Relaxed surfaces of SrSb2O6 (P-31m)

Miller indices refer to the conventional cell with roughly a = 5.3 Å, c = 5.3 Å. A slab's termination, or an adsorbate's site, needn't be the most stable one. Unless it was free, the lattice is the bulk crystal's, which may come from another functional.

A (0001) slab (36 O, 12 Sb and 6 Sr atoms), relaxed in r2SCAN+rVV10:
54
Lattice="5.2817 0 0 0 9.1483 0 0 0 31.4368" pbc="T T F"
Sr 0.061 0 8.141
O 2.104 0 9.212
O 1.577 2.699 9.184
O 1.577 6.449 9.184
O 4.268 1.709 9.268
O 4.634 4.574 9.257
O 4.268 7.439 9.268
Sb 0.01 3.078 10.327
Sb 0.01 6.07 10.327
Sb 2.627 1.554 10.388
Sb 2.627 7.594 10.388
O 3.267 0 11.467
O 0.97 1.719 11.474
O 3.648 2.861 11.46
O 0.705 4.574 11.455
O 3.648 6.287 11.46
O 0.97 7.429 11.474
Sr 2.652 4.574 13.042
Sr 5.27 0 13.05
O 1.993 0 14.609
O 4.284 1.728 14.611
O 1.646 2.851 14.614
O 4.634 4.574 14.615
O 1.646 6.297 14.614
O 4.284 7.42 14.611
Sb 2.64 1.525 15.718
Sb 0.001 3.049 15.719
Sb 0.001 6.099 15.719
Sb 2.64 7.624 15.718
O 3.288 0 16.822
O 0.995 1.723 16.823
O 3.639 2.846 16.826
O 0.648 4.574 16.828
O 3.639 6.302 16.826
O 0.995 7.426 16.823
Sr 5.27 0 18.395
Sr 2.653 4.574 18.387
O 1.936 0 19.982
O 4.275 1.713 19.977
O 1.671 2.855 19.963
O 4.655 4.574 19.969
O 1.671 6.293 19.963
O 4.275 7.436 19.977
Sb 0.013 3.02 21.049
Sb 0.013 6.128 21.049
Sb 2.63 1.496 21.11
Sb 2.63 7.653 21.11
O 3.288 0 22.18
O 3.654 2.865 22.169
O 0.536 4.574 22.224
O 3.654 6.283 22.169
O 1.064 1.875 22.252
O 1.064 7.273 22.252
Sr 2.58 4.574 23.296

A (0001) slab (18 O, 6 Sb and 3 Sr atoms), relaxed in r2SCAN+rVV10 with the first 9 atoms held:
27
Lattice="5.2817 0 0 -2.6409 4.5741 0 0 0 29.8698" pbc="T T F"
O 1.991 0 13.046
O -0.996 1.725 13.046
O 1.645 2.849 13.046
Sb 2.641 1.525 14.151
Sb 0 3.049 14.151
O 3.29 0 15.257
O 0.996 1.725 15.257
O -1.645 2.849 15.257
Sr 0 0 16.824
O 1.923 0 7.761
O -0.962 1.666 7.761
O 1.679 2.909 7.761
Sb 2.641 1.525 8.766
Sb 0 3.049 8.766
O 3.246 0 9.947
O 1.018 1.763 9.947
O -1.623 2.811 9.947
Sr 0 0 11.309
O 1.936 0 18.602
O -0.968 1.677 18.602
O 1.673 2.897 18.602
Sb 2.641 1.525 19.65
Sb 0 3.049 19.65
O 3.239 0 20.833
O 1.021 1.769 20.833
O -1.619 2.805 20.833
Sr 0 0 22.087

A (10-11) slab (18 O, 6 Sb and 3 Sr atoms), relaxed in r2SCAN+rVV10:
27
Lattice="5.2817 0 0 2.6409 7.0355 0 0 0 24.6434" pbc="T T F"
O 4.221 0.094 7.736
O 3.177 2.854 7.77
Sb 2.708 1.18 8.417
O 4.317 6.482 8.458
Sr 5.147 4.047 8.817
O 0.953 1.783 9.16
Sb 5.289 0.031 9.38
O 2.01 5.218 9.83
O 3.684 1.016 10.102
O 4.293 4.118 11.178
O 3.336 6.894 11.249
Sb 2.639 5.094 11.724
O 1.644 3.397 12.052
Sr 2.641 1.088 12.322
O 6.278 5.813 12.591
Sb 5.283 4.117 12.919
O 4.587 2.317 13.394
O 3.63 5.093 13.466
O 1.598 1.159 14.541
O 5.912 3.992 14.814
Sb 5.275 2.145 15.263
O 4.329 0.393 15.483
Sr 2.776 5.164 15.827
Sb 2.574 0.995 16.226
O 3.606 2.729 16.186
O 1.061 2.082 16.907
O 4.746 6.356 16.874

A (2-1-12) slab (36 O, 12 Sb and 6 Sr atoms), relaxed in r2SCAN+rVV10:
54
Lattice="7.5148 0 0 0 9.1483 0 0 0 27.2712" pbc="T T F"
O 7.315 0 7.856
O 1.928 1.87 8.617
O 1.928 7.278 8.617
Sr 3.629 0 9.001
Sb 0.183 1.473 9.121
Sb 0.183 7.675 9.121
O 5.707 1.715 9.275
O 5.707 7.433 9.275
O 5.205 4.574 9.553
O 0.423 0 10.413
O 0.092 2.965 10.425
O 0.092 6.183 10.425
Sb 5.64 3.068 10.746
Sr 2.012 4.574 10.688
Sb 5.64 6.08 10.746
O 3.711 2.788 11.168
O 3.711 6.36 11.168
O 3.542 0 11.465
O 5.936 4.574 12.007
O 5.778 1.755 12.263
O 5.778 7.393 12.263
Sb 3.851 1.525 12.704
Sb 3.851 7.623 12.704
Sr 0.005 0 12.847
O 1.906 1.693 13.116
O 1.906 7.456 13.116
O 1.636 4.574 13.314
O 4.204 0 13.957
O 3.933 2.882 14.155
O 3.933 6.267 14.155
Sr 5.834 4.574 14.424
Sb 1.988 3.049 14.567
Sb 1.988 6.099 14.567
O 0.061 2.819 15.008
O 0.061 6.329 15.008
O 7.418 0 15.264
O 2.298 4.574 15.806
O 2.128 1.786 16.104
O 2.128 7.362 16.104
Sb 0.199 1.506 16.525
Sb 0.199 7.642 16.525
Sr 3.828 0 16.583
O 5.747 1.609 16.847
O 5.747 7.54 16.847
O 5.416 4.574 16.858
O 0.634 0 17.719
O 0.132 2.859 17.996
O 0.132 6.289 17.996
Sb 5.656 3.101 18.151
Sb 5.656 6.047 18.151
Sr 2.21 4.574 18.27
O 3.911 2.704 18.654
O 3.911 6.444 18.654
O 6.039 4.574 19.415

A (11-22) slab (36 O, 12 Sb and 6 Sr atoms), relaxed in r2SCAN+rVV10:
54
Lattice="7.5148 0 0 0 9.1483 0 0 0 25.4233" pbc="T T F"
O 4.648 0 7.509
O 2.208 2.742 7.87
O 2.208 6.406 7.87
O 5.231 2.627 7.969
O 5.231 6.522 7.969
Sr 7.354 0 8.147
Sb 3.575 1.551 8.217
Sb 3.575 7.597 8.217
O 2.328 0 8.497
O 6.849 4.574 9.535
Sr 1.84 4.574 9.589
O 7.103 1.697 9.829
O 7.103 7.451 9.829
Sb 5.618 3.041 9.858
Sb 5.618 6.107 9.858
O 4.102 1.713 10.093
O 4.362 4.574 10.13
O 4.102 7.435 10.093
O 1.204 0 11.478
O 1.437 2.857 11.683
O 1.437 6.292 11.683
Sb 7.477 1.523 11.792
O 5.996 2.857 11.804
O 5.996 6.292 11.804
Sb 7.477 7.625 11.792
Sr 3.716 0 11.88
O 6.225 0 12.074
O 3.055 4.574 13.349
Sr 5.564 4.574 13.543
O 3.285 1.717 13.619
Sb 1.804 3.051 13.631
Sb 1.804 6.097 13.631
O 3.285 7.431 13.619
O 0.328 1.717 13.74
O 0.328 7.431 13.74
O 0.562 4.574 13.946
O 4.918 0 15.293
O 5.179 2.861 15.33
O 5.179 6.287 15.33
Sb 3.663 1.533 15.565
O 2.178 2.877 15.594
O 2.178 6.271 15.594
Sb 3.663 7.615 15.565
Sr 7.441 0 15.835
O 2.432 0 15.888
O 6.953 4.574 16.926
Sb 5.706 3.023 17.207
Sb 5.706 6.125 17.207
Sr 1.926 4.574 17.277
O 4.05 1.947 17.454
O 4.05 7.201 17.454
O 7.073 1.832 17.554
O 7.073 7.316 17.554
O 4.633 4.574 17.914
